Relaxed structures from a DFT study of F on Se's site at the coherent twin boundary on (111) in ZnSe (F-43m)

They can include metastable forms and reference structures, such as a clean host or a free molecule. Learned potentials proposed many of the starting structures, and made any amorphous part.

A guest at one site (FSe119Zn120, charge +1), relaxed in r2SCAN:
240
Lattice="12.0207 -6.9402 0 0 13.8803 0 0 0 32.7394" pbc="T T T"
Se 6.014 -3.461 2.447
Se 10.023 -3.477 2.447
Se 4.007 -0.04 2.417
Se 8.028 -0.007 2.427
Se 1.968 3.491 2.417
Se 6.046 3.491 2.417
Se 10.012 3.463 2.447
Se 0.009 6.94 2.447
Se 8.005 6.94 2.447
Se 12.007 6.933 2.427
Se 4.007 6.957 2.427
Se 2 10.419 2.447
Zn 4.007 2.314 2.692
Zn 12.006 -4.657 3.261
Zn 8.014 -4.626 3.268
Zn 6.044 -1.154 3.261
Zn 10.03 -1.163 3.257
Zn 8.029 2.283 3.262
Zn 2.023 5.812 3.26
Zn 5.992 5.812 3.259
Zn 10.005 5.777 3.257
Zn 0 9.254 3.269
Zn 4.007 9.268 3.257
Zn 1.97 12.726 3.26
Se 8.015 -4.626 5.722
Se 2.057 -1.078 5.712
Se 5.957 -1.077 5.713
Se 10.003 -1.148 5.709
Se 0.097 2.32 5.713
Se 7.917 2.32 5.713
Se 2.044 5.699 5.712
Se 5.971 5.699 5.712
Se 10.032 5.792 5.708
Se 4.007 9.237 5.709
Se -0.001 9.254 5.722
F 4.011 2.306 6.248
Zn 10.059 -5.768 6.536
Zn 7.98 -2.284 6.536
Zn 12.004 -2.304 6.541
Zn 9.975 1.172 6.536
Zn 8.032 4.636 6.541
Zn 2.01 8.055 6.536
Zn 6.004 8.056 6.536
Zn 4.008 11.548 6.54
Zn 0.034 11.595 6.536
Zn 2.109 1.215 6.608
Zn 5.899 1.22 6.606
Zn 4.008 4.519 6.61
Se 10.028 -5.776 8.986
Se 8.003 -2.308 8.986
Se 12.011 -2.307 8.99
Se 2.03 1.172 9.024
Se 5.986 1.171 9.023
Se 10.007 1.164 8.986
Se 4.007 4.597 9.025
Se 8.025 4.633 8.99
Se 2.003 8.084 8.986
Se 6.012 8.084 8.986
Se 0.012 11.573 8.986
Se 4.007 11.555 8.989
Zn 8.014 -4.627 9.81
Zn 12.017 -4.613 9.826
Zn 6.001 -1.166 9.826
Zn 10.005 -1.149 9.819
Zn 8.018 2.327 9.826
Zn 1.99 5.781 9.826
Zn 6.025 5.781 9.826
Zn 10.03 5.791 9.819
Zn 4.007 9.239 9.819
Zn 0 9.254 9.81
Zn 2.014 12.714 9.826
Zn 4.008 2.312 9.903
Se 8.014 -4.627 12.255
Se 2.005 -1.156 12.267
Se 6.009 -1.156 12.267
Se 10.015 -1.155 12.261
Se 0.002 2.314 12.267
Se 4.007 2.314 12.321
Se 8.013 2.314 12.267
Se 2.004 5.782 12.267
Se 6.011 5.782 12.267
Se 10.02 5.785 12.261
Se 0 9.254 12.255
Se 4.007 9.251 12.261
Zn 10.015 -3.469 13.087
Zn 0 0 13.092
Zn 4.007 -0.012 13.109
Zn 8.014 0 13.092
Zn 12.019 0.002 13.087
Zn 1.993 3.476 13.109
Zn 6.021 3.476 13.109
Zn 10.02 3.471 13.087
Zn 4.007 6.94 13.092
Zn 8.016 6.942 13.087
Zn 2.003 10.407 13.087
Zn 6.011 10.407 13.087
Se 10.016 -3.469 15.533
Se 0.001 0 15.537
Se 8.013 0 15.537
Se 10.019 3.471 15.533
Se -0.001 6.941 15.533
Se 4.007 6.94 15.537
Se 8.015 6.941 15.533
Se 2.004 10.409 15.533
Se 6.011 10.409 15.533
Se 4.007 -0.004 15.55
Se 2 3.472 15.55
Se 6.014 3.472 15.55
Zn 10.017 -5.782 16.357
Zn 8.013 -2.314 16.357
Zn 12.015 -2.31 16.362
Zn 2.002 1.156 16.364
Zn 6.012 1.156 16.364
Zn 10.017 1.158 16.357
Zn 4.007 4.628 16.364
Zn 8.02 4.63 16.362
Zn 2.002 8.096 16.357
Zn 6.012 8.096 16.357
Zn 0.001 11.566 16.357
Zn 4.007 11.56 16.362
Se 10.018 -5.783 18.806
Se 8.013 -2.314 18.806
Se 12.018 -2.312 18.81
Se 2.003 1.156 18.812
Se 6.011 1.156 18.812
Se 10.017 1.157 18.806
Se 4.007 4.627 18.812
Se 8.016 4.628 18.81
Se 2.003 8.096 18.806
Se 6.011 8.096 18.806
Se 0.001 11.567 18.806
Se 4.007 11.564 18.81
Zn 8.014 -4.627 19.624
Zn 2.004 -1.158 19.626
Zn 6.01 -1.158 19.626
Zn 10.015 -1.155 19.626
Zn -0.001 2.314 19.626
Zn 4.007 2.313 19.628
Zn 8.015 2.314 19.626
Zn 2.002 5.784 19.626
Zn 6.012 5.784 19.626
Zn 10.02 5.785 19.626
Zn 0 9.253 19.624
Zn 4.007 9.251 19.626
Se 8.014 -4.627 22.077
Se 2.004 -1.158 22.078
Se 6.01 -1.158 22.078
Se 10.016 -1.156 22.078
Se -0.001 2.314 22.078
Se 4.007 2.313 22.08
Se 8.014 2.314 22.078
Se 2.003 5.784 22.078
Se 6.011 5.784 22.078
Se 10.018 5.784 22.078
Se 0 9.253 22.077
Se 4.007 9.252 22.078
Zn 6.01 -3.471 22.896
Zn 10.017 -3.47 22.896
Zn 0.001 0 22.896
Zn 4.007 -0.001 22.897
Zn 8.013 0 22.896
Zn 2.003 3.47 22.897
Zn 6.011 3.47 22.897
Zn 10.018 3.47 22.896
Zn -0.001 6.94 22.896
Zn 4.007 6.939 22.896
Zn 8.014 6.94 22.896
Zn 2.003 10.409 22.896
Se 6.01 -3.471 25.359
Se 10.017 -3.47 25.359
Se 0.001 0.001 25.359
Se 4.007 -0.001 25.36
Se 8.013 0.001 25.359
Se 2.003 3.47 25.36
Se 6.011 3.47 25.36
Se 10.018 3.471 25.359
Se -0.001 6.94 25.359
Se 4.007 6.939 25.359
Se 8.015 6.94 25.359
Se 2.004 10.409 25.359
Zn 8.014 -4.627 26.17
Zn 2.003 -1.158 26.17
Zn 6.011 -1.158 26.17
Zn 10.016 -1.156 26.169
Zn -0.001 2.314 26.17
Zn 4.007 2.313 26.168
Zn 8.015 2.314 26.17
Zn 2.003 5.784 26.17
Zn 6.011 5.784 26.17
Zn 10.019 5.784 26.169
Zn 0 9.253 26.17
Zn 4.007 9.252 26.169
Se 8.014 -4.627 28.631
Se 12.019 -4.626 28.631
Se 6.011 -1.159 28.631
Se 10.014 -1.155 28.629
Se 4.007 2.313 28.629
Se 8.016 2.314 28.631
Se 2.002 5.785 28.631
Se 6.012 5.785 28.631
Se 10.021 5.786 28.629
Se 4.007 9.249 28.629
Se 0 9.254 28.631
Se 2.003 12.722 28.631
Zn 10.015 -5.783 29.44
Zn 8.014 -2.315 29.44
Zn 12.017 -2.311 29.43
Zn 2.002 1.156 29.429
Zn 6.012 1.156 29.429
Zn 10.019 1.157 29.44
Zn 4.007 4.628 29.429
Zn 8.018 4.629 29.43
Zn 2.002 8.098 29.44
Zn 6.012 8.098 29.44
Zn 0 11.565 29.44
Zn 4.007 11.562 29.43
Se 8.016 -2.316 31.905
Se 12.006 -2.305 31.896
Se 2.002 1.156 31.897
Se 6.012 1.156 31.897
Se 10.021 1.157 31.905
Se 4.007 4.629 31.897
Se 8.028 4.635 31.896
Se 12.019 4.624 31.905
Se 2.002 8.1 31.905
Se 6.012 8.1 31.905
Se 10.014 8.097 31.905
Se 4.007 11.55 31.896
Zn 6.016 -3.469 32.721
Zn 10.016 -3.475 32.721
Zn 4.007 -0.022 32.666
Zn 8.019 -0.003 32.702
Zn 1.985 3.481 32.665
Zn 6.03 3.481 32.665
Zn 10.019 3.465 32.721
Zn 0.004 6.945 32.72
Zn 4.007 6.947 32.701
Zn 8.01 6.945 32.72
Zn 12.015 6.937 32.701
Zn 1.998 10.411 32.72

A guest at one site (FSe119Zn120, charge +1), relaxed in r2SCAN:
240
Lattice="12.0207 -6.9402 0 0 13.8803 0 0 0 32.7394" pbc="T T T"
Se 6.011 -3.453 2.449
Se 10.018 -3.47 2.44
Se 4.006 -0.034 2.438
Se 8.027 -0.007 2.437
Se 1.974 3.487 2.438
Se 6.054 3.495 2.436
Se 10.025 3.467 2.44
Se 0.015 6.932 2.449
Se 8.015 6.948 2.44
Se 12 6.928 2.417
Se 4.008 6.955 2.437
Se 2.004 10.411 2.44
Zn 4.019 2.32 2.757
Zn 11.998 -4.663 3.228
Zn 1.961 12.722 3.228
Zn 8.01 -4.62 3.262
Zn 6.044 -1.152 3.284
Zn 10.032 -1.159 3.263
Zn 8.047 2.289 3.261
Zn 2.024 5.811 3.284
Zn 6.005 5.824 3.261
Zn 10.001 5.774 3.262
Zn 0.004 9.247 3.262
Zn 4.012 9.268 3.263
Se 7.979 -4.588 5.716
Se 11.995 -4.604 5.694
Se 10.018 -1.161 5.716
Se 5.958 -1.032 5.73
Se 8.011 2.338 5.706
Se 2.085 5.676 5.73
Se 6.031 5.769 5.706
Se 10.042 5.798 5.713
Se 0.016 9.204 5.716
Se 4.004 9.256 5.716
Se 2.011 12.69 5.694
F 4.475 2.584 6.091
Zn 7.972 -2.253 6.543
Zn 10.004 1.149 6.547
Zn 8.047 4.646 6.54
Zn 12.013 4.571 6.543
Zn 2.035 8.03 6.543
Zn 5.997 8.089 6.547
Zn 9.965 8.118 6.543
Zn 4.036 -2.318 6.568
Zn 5.968 1.316 6.569
Zn 4.124 4.511 6.569
Zn 0.011 4.654 6.568
Zn 1.58 0.912 6.726
Se 7.998 -2.309 8.994
Se 12.01 -2.315 9.009
Se 5.994 1.165 9.001
Se 10.004 1.155 8.996
Se 4.006 4.608 9.001
Se 8.014 4.627 8.992
Se 12.015 4.617 8.994
Se 1.999 8.081 8.994
Se 6.002 8.087 8.996
Se 10.005 8.097 8.994
Se 4 11.559 9.009
Se 1.995 1.152 9.05
Zn 6 -1.159 9.83
Zn 10 -1.154 9.83
Zn 8.009 2.319 9.83
Zn 12.015 2.299 9.824
Zn 1.997 5.776 9.83
Zn 6.013 5.777 9.829
Zn 10.012 5.781 9.828
Zn 4 9.237 9.83
Zn 7.998 9.256 9.824
Zn 11.986 -4.618 9.854
Zn 4.034 2.329 9.858
Zn 1.993 12.689 9.854
Se 12.007 -4.631 12.287
Se 6.003 -1.157 12.272
Se 10.008 -1.161 12.272
Se 3.991 2.304 12.288
Se 8.004 2.31 12.271
Se 12.013 2.306 12.267
Se 1.999 5.777 12.271
Se 6.003 5.777 12.271
Se 10.01 5.779 12.269
Se 3.999 9.247 12.272
Se 8.003 9.25 12.267
Se 1.993 12.714 12.287
Zn 10 -3.471 13.103
Zn 4 -0.012 13.107
Zn 8.007 -0.002 13.099
Zn 12.013 -0.006 13.095
Zn 1.99 3.47 13.107
Zn 6.003 3.466 13.101
Zn 10.01 3.465 13.094
Zn 4.001 6.935 13.099
Zn 8.005 6.937 13.094
Zn 12.007 6.933 13.105
Zn 1.994 10.396 13.103
Zn 6.001 10.407 13.095
Se 10.007 -3.473 15.546
Se 3.999 -0.005 15.549
Se 8.006 -0.003 15.544
Se 12.014 -0.005 15.541
Se 1.995 3.466 15.549
Se 6.003 3.466 15.545
Se 10.01 3.466 15.54
Se 4 6.936 15.544
Se 8.007 6.936 15.54
Se 12.012 6.935 15.548
Se 1.996 10.404 15.546
Se 6.003 10.407 15.541
Zn 8.004 -2.316 16.366
Zn 12.011 -2.316 16.367
Zn 1.995 1.152 16.368
Zn 6.004 1.153 16.367
Zn 10.011 1.153 16.363
Zn 4 4.623 16.367
Zn 8.008 4.623 16.363
Zn 12.013 4.621 16.366
Zn 1.996 8.09 16.366
Zn 6.004 8.093 16.363
Zn 10.008 8.093 16.366
Zn 4 11.56 16.367
Se 8.007 -2.316 18.815
Se 12.014 -2.316 18.815
Se 1.997 1.153 18.816
Se 6.005 1.154 18.815
Se 10.012 1.154 18.812
Se 4.001 4.624 18.815
Se 8.008 4.624 18.812
Se 12.015 4.623 18.815
Se 1.998 8.093 18.814
Se 6.005 8.094 18.812
Se 10.011 8.094 18.815
Se 4.001 11.563 18.815
Zn 12.014 -4.63 19.631
Zn 6.004 -1.16 19.632
Zn 10.011 -1.159 19.631
Zn 4.001 2.31 19.632
Zn 8.009 2.311 19.63
Zn 12.015 2.309 19.631
Zn 1.998 5.78 19.632
Zn 6.005 5.78 19.63
Zn 10.011 5.78 19.631
Zn 4.001 9.249 19.631
Zn 8.007 9.251 19.631
Zn 1.998 12.72 19.631
Se 12.016 -4.629 22.084
Se 6.006 -1.159 22.084
Se 10.013 -1.159 22.084
Se 4.003 2.311 22.085
Se 8.01 2.311 22.083
Se 12.017 2.311 22.084
Se 1.999 5.781 22.084
Se 6.006 5.781 22.083
Se 10.013 5.781 22.083
Se 4.003 9.251 22.083
Se 8.009 9.251 22.084
Se 1.999 12.721 22.084
Zn 10.013 -3.472 22.902
Zn 4.003 -0.002 22.902
Zn 8.009 -0.002 22.902
Zn 12.017 -0.003 22.902
Zn 1.999 3.468 22.902
Zn 6.007 3.468 22.903
Zn 10.013 3.468 22.902
Zn 4.003 6.937 22.902
Zn 8.009 6.938 22.902
Zn 12.017 6.938 22.901
Zn 1.999 10.408 22.902
Zn 6.006 10.408 22.902
Se 10.015 -3.471 25.364
Se 4.005 -0.001 25.365
Se 8.011 -0.001 25.365
Se 12.019 -0.002 25.364
Se 2.002 3.469 25.365
Se 6.009 3.469 25.366
Se 10.015 3.468 25.364
Se 4.005 6.938 25.365
Se 8.011 6.939 25.364
Se 12.019 6.939 25.363
Se 2.001 10.409 25.364
Se 6.007 10.41 25.365
Zn 12.019 -4.628 26.174
Zn 6.008 -1.157 26.176
Zn 10.015 -1.158 26.175
Zn 4.006 2.313 26.175
Zn 8.012 2.312 26.177
Zn 12.018 2.311 26.174
Zn 2.002 5.782 26.176
Zn 6.008 5.783 26.177
Zn 10.015 5.782 26.173
Zn 4.005 9.252 26.175
Zn 8.011 9.253 26.174
Zn 2.001 12.722 26.174
Se 8.011 -4.626 28.634
Se 2.003 -1.157 28.635
Se 6.01 -1.156 28.636
Se 10.015 -1.156 28.635
Se -0.001 2.313 28.634
Se 4.008 2.314 28.636
Se 8.015 2.313 28.638
Se 2.003 5.783 28.636
Se 6.01 5.785 28.638
Se 10.018 5.784 28.632
Se -0.001 9.251 28.634
Se 4.006 9.251 28.635
Zn 10.015 -5.783 29.437
Zn 8.013 -2.315 29.442
Zn 12.019 -2.313 29.435
Zn 2.004 1.157 29.436
Zn 6.011 1.157 29.441
Zn 10.019 1.156 29.445
Zn 4.007 4.627 29.441
Zn 8.016 4.628 29.436
Zn 2.002 8.097 29.442
Zn 6.01 8.099 29.445
Zn -0.001 11.564 29.437
Zn 4.006 11.565 29.435
Se 10.015 -5.78 31.9
Se 8.014 -2.313 31.906
Se 12.012 -2.308 31.902
Se 2.005 1.158 31.905
Se 6.013 1.158 31.91
Se 10.022 1.155 31.91
Se 4.009 4.628 31.91
Se 8.027 4.635 31.902
Se 2.004 8.097 31.906
Se 6.011 8.102 31.91
Se 0.002 11.564 31.9
Se 4.007 11.557 31.902
Zn 6.015 -3.465 32.723
Zn 10.014 -3.472 32.715
Zn 4.008 -0.017 32.684
Zn 8.02 -0.002 32.711
Zn 1.989 3.48 32.684
Zn 6.031 3.482 32.686
Zn 10.023 3.467 32.716
Zn 0.006 6.942 32.723
Zn 4.008 6.947 32.711
Zn 8.014 6.947 32.716
Zn 12.015 6.937 32.689
Zn 2.001 10.408 32.715

A guest at one site (FSe119Zn120, charge +1), relaxed in r2SCAN:
240
Lattice="12.0207 -6.9402 0 0 13.8803 0 0 0 32.7394" pbc="T T T"
Zn 4.007 0.06 0.047
Se 12.015 -6.929 2.431
Se 6.005 -3.434 2.44
Se 10.017 -3.448 2.433
Se 8.02 0.011 2.431
Se 12.01 0.037 2.424
Se 10.018 3.492 2.433
Se 4.007 6.966 2.438
Se 8.025 6.977 2.424
Se 2.009 10.446 2.44
Se 4.007 0.12 2.545
Se 1.997 3.505 2.462
Se 6.017 3.505 2.462
Zn 8.011 -4.596 3.24
Zn 12.015 -4.62 3.209
Zn 2.007 -1.118 3.222
Zn 6.007 -1.118 3.222
Zn 10.027 -1.139 3.246
Zn 8.02 2.32 3.209
Zn 1.983 5.829 3.229
Zn 6.031 5.829 3.229
Zn 10.008 5.801 3.246
Zn 0.004 9.284 3.24
Zn 4.007 9.277 3.244
Zn 4.007 2.465 3.363
F 4.007 2.844 5.346
Se 11.986 -4.602 5.685
Se 5.999 -1.19 5.7
Se 10.009 -1.162 5.707
Se 8.049 2.338 5.685
Se 1.991 5.768 5.683
Se 6.024 5.768 5.683
Se 10.027 5.778 5.707
Se 0.021 9.236 5.7
Se 7.994 9.236 5.7
Se 4.007 9.255 5.706
Se 2.016 12.69 5.7
Zn 4.007 4.577 6.364
Zn 8.027 -2.352 6.543
Zn 10.054 1.149 6.537
Zn 12.009 4.589 6.543
Zn 2.024 8.077 6.54
Zn 5.99 8.077 6.54
Zn 9.981 8.089 6.537
Zn 12.014 -2.292 6.557
Zn 8.021 4.649 6.557
Zn 4.007 11.536 6.596
Zn 1.578 0.922 6.699
Zn 6.436 0.922 6.699
Se 4.007 4.569 8.853
Se 8.016 -2.338 8.995
Se 12.018 -2.333 8.998
Se 1.993 1.131 9.032
Se 6.021 1.131 9.032
Se 10.022 1.137 8.99
Se 8.017 4.607 8.998
Se 12.019 4.602 8.995
Se 2.01 8.068 8.989
Se 6.004 8.068 8.989
Se 10.013 8.077 8.99
Se 4.007 11.545 9.027
Zn 11.989 -4.632 9.848
Zn 10.016 -1.174 9.831
Zn 4.007 2.336 9.806
Zn 8.046 2.308 9.848
Zn 2.028 5.742 9.782
Zn 5.986 5.742 9.782
Zn 10.019 5.766 9.831
Zn 0.01 9.225 9.826
Zn 4.007 9.217 9.835
Zn 8.004 9.225 9.826
Zn 6.021 -1.205 9.856
Zn 1.994 12.675 9.856
Se 4.007 2.293 12.242
Se 2.017 5.756 12.233
Se 5.997 5.756 12.233
Se 12.016 -4.645 12.28
Se 6.016 -1.176 12.287
Se 10.02 -1.177 12.27
Se 8.018 2.295 12.28
Se 10.015 5.764 12.27
Se 0.004 9.232 12.267
Se 4.007 9.233 12.275
Se 8.01 9.232 12.267
Se 1.998 12.704 12.287
Zn 10.009 -3.488 13.101
Zn 4.007 -0.018 13.095
Zn 8.024 -0.019 13.106
Zn 2.006 3.456 13.087
Zn 6.008 3.456 13.087
Zn 10.026 3.452 13.101
Zn 0.015 6.913 13.081
Zn 4.007 6.916 13.089
Zn 7.999 6.913 13.081
Zn 12.011 6.922 13.106
Zn 2.004 10.385 13.105
Zn 6.01 10.385 13.105
Se 10.015 -3.483 15.543
Se 4.007 -0.008 15.538
Se 8.017 -0.012 15.547
Se 2.006 3.457 15.531
Se 6.008 3.457 15.531
Se 10.02 3.457 15.543
Se 0.007 6.924 15.529
Se 4.007 6.925 15.533
Se 8.007 6.924 15.528
Se 12.018 6.928 15.547
Se 2.004 10.397 15.546
Se 6.01 10.397 15.546
Zn 8.013 -2.326 16.37
Zn 2.002 1.147 16.364
Zn 6.012 1.147 16.364
Zn 10.026 1.142 16.363
Zn 0.002 4.614 16.36
Zn 4.007 4.614 16.362
Zn 8.012 4.614 16.36
Zn 2.005 8.082 16.363
Zn 6.009 8.082 16.363
Zn 10.009 8.082 16.363
Zn 0 11.555 16.37
Zn 4.007 11.558 16.365
Se 8.014 -2.319 18.816
Se 2.003 1.152 18.811
Se 6.011 1.152 18.811
Se 10.021 1.15 18.811
Se 0.001 4.621 18.809
Se 4.007 4.62 18.81
Se 8.013 4.621 18.809
Se 2.004 8.09 18.811
Se 6.01 8.09 18.811
Se 10.014 8.09 18.811
Se 0 11.562 18.816
Se 4.007 11.563 18.813
Zn 12.019 -4.632 19.63
Zn 6.01 -1.16 19.634
Zn 10.019 -1.162 19.632
Zn 4.007 2.309 19.632
Zn 8.016 2.308 19.63
Zn 2.004 5.778 19.632
Zn 6.01 5.778 19.632
Zn 10.015 5.778 19.632
Zn 0.002 9.248 19.634
Zn 4.007 9.249 19.631
Zn 8.012 9.248 19.634
Zn 2.004 12.72 19.634
Se 8.013 -4.625 22.085
Se 2.004 -1.154 22.085
Se 6.01 -1.154 22.085
Se 10.018 -1.155 22.083
Se 0 2.315 22.082
Se 4.007 2.315 22.083
Se 8.014 2.315 22.082
Se 2.005 5.785 22.083
Se 6.009 5.785 22.083
Se 10.017 5.785 22.083
Se 0.001 9.255 22.084
Se 4.007 9.256 22.083
Zn 6.009 -3.467 22.906
Zn 10.018 -3.468 22.904
Zn -0.001 0.002 22.906
Zn 4.007 0.003 22.907
Zn 8.014 0.002 22.906
Zn 2.003 3.472 22.905
Zn 6.01 3.472 22.905
Zn 10.017 3.472 22.904
Zn 0.001 6.942 22.905
Zn 4.007 6.944 22.908
Zn 8.013 6.942 22.905
Zn 2.004 10.414 22.906
Se 6.01 -3.459 25.368
Se 10.019 -3.462 25.366
Se 0 0.009 25.368
Se 4.007 0.011 25.369
Se 8.014 0.009 25.368
Se 2.005 3.48 25.366
Se 6.009 3.48 25.366
Se 10.015 3.478 25.366
Se 0.001 6.949 25.365
Se 8.013 6.949 25.365
Se 4.007 6.955 25.37
Se 2.004 10.422 25.368
Zn 8.014 -4.617 26.177
Zn 2.004 -1.146 26.184
Zn 6.01 -1.146 26.184
Zn 10.019 -1.148 26.179
Zn 0.003 2.323 26.181
Zn 4.007 2.324 26.183
Zn 8.011 2.323 26.181
Zn 2.005 5.794 26.181
Zn 6.009 5.794 26.181
Zn 10.016 5.792 26.179
Zn 0 9.263 26.177
Zn 4.007 9.27 26.188
Se 8.014 -4.611 28.634
Se 2.004 -1.138 28.644
Se 6.01 -1.138 28.644
Se 10.021 -1.143 28.637
Se 0.005 2.329 28.641
Se 4.007 2.331 28.643
Se 8.009 2.329 28.641
Se 2.005 5.803 28.64
Se 6.009 5.803 28.64
Se 10.014 5.797 28.637
Se 0 9.27 28.634
Se 4.007 9.285 28.649
Zn 10.019 -5.767 29.438
Zn 8.016 -2.297 29.442
Zn 10.016 1.173 29.438
Zn 0.005 4.643 29.449
Zn 4.007 4.645 29.45
Zn 8.01 4.643 29.449
Zn 12.019 4.643 29.442
Zn 2.005 8.118 29.445
Zn 6.009 8.118 29.445
Zn 4.007 -2.281 29.472
Zn 2.008 1.174 29.456
Zn 6.006 1.174 29.456
Se 10.019 -5.761 31.9
Se 4.007 -2.255 31.944
Se 8.015 -2.294 31.904
Se 2.007 1.18 31.925
Se 6.007 1.18 31.925
Se 10.016 1.179 31.9
Se 0.008 4.647 31.913
Se 8.006 4.647 31.913
Se 4.007 4.652 31.915
Se 2.006 8.126 31.907
Se 6.009 8.126 31.907
Se -0.001 11.586 31.904
Zn 12.018 -6.922 32.703
Zn 6.007 -3.441 32.713
Zn 10.02 -3.448 32.706
Zn 8.017 0.019 32.703
Zn 2.012 3.491 32.727
Zn 6.003 3.492 32.727
Zn 10.015 3.492 32.706
Zn 0 6.966 32.701
Zn 4.007 6.968 32.714
Zn 8.015 6.966 32.701
Zn 2.007 10.439 32.713
